Sc4Zr2Pd5Pt (C2/m)

This crystal was derived from Sc2HfPt3 (Immm; itself a constructed crystal) by replacing Hf by Zr, then replacing 83.3% of the Pt by Pd in an ordered pattern.

r2SCAN: meta-GGA DFT, gave the structure
PBEsol: plane-wave DFT, relaxed for itself
PET-OMat-S: machine-learned potential, relaxed for itself

Computing times, on virtual CPUs of a shared AMD EPYC server
Method | k-points | One run
r2SCAN | 6×6×6 | 2.1 min on 1 CPU
PBEsol | 6×6×6 | 82 s on 1 CPU
r2SCAN (second run) | 6×6×6 | 85 s on 1 CPU
PET-OMat-S | n/a | under 1 s on 1 CPU
One run is the wall time to compute the 12-atom cell from scratch, at fixed geometry with those k-points, plus any analysis of its bands, orbitals and charges, which differs between methods.

The density of states is a broadened average over interpolated bands, and can be 20% or more from the value at the Fermi level itself.

The crystal is monoclinic, C2/m (No. 12), with a = 5.556 Å, b = 15.058 Å, c = 5.556 Å, β = 104.4°. Its sites are Sc 8j (0.252, 0.3240, 0.250); Zr 2d (0, 1/2, 1/2), 2a (0, 0, 0); Pt 2c (0, 0, 1/2); Pd 2b (0, 1/2, 0), 8j (0.253, 0.1415, 0.250).

At 0 K, r2SCAN finds it unstable, with imaginary vibration at the zone centre (down to 52i cm⁻¹).

Property | Method and value
Formation energy (eV/atom) | r2SCAN gives −0.898, PBEsol gives −0.846, PET-OMat-S gives −0.843
Volume per atom (Å³) | r2SCAN gives 18.76, PBEsol gives 18.32, PET-OMat-S gives 19.11
Bulk modulus (GPa) | PBEsol gives 131, PET-OMat-S gives 116
Density of states within 0.4 eV of E_F (states/eV per atom) | r2SCAN gives 0.53, PBEsol gives 0.59
Shear modulus (GPa) | PBEsol gives 40, PET-OMat-S gives 36
Debye temperature from elasticity (K) | PBEsol gives 280, PET-OMat-S gives 269

It has no band gap in r2SCAN.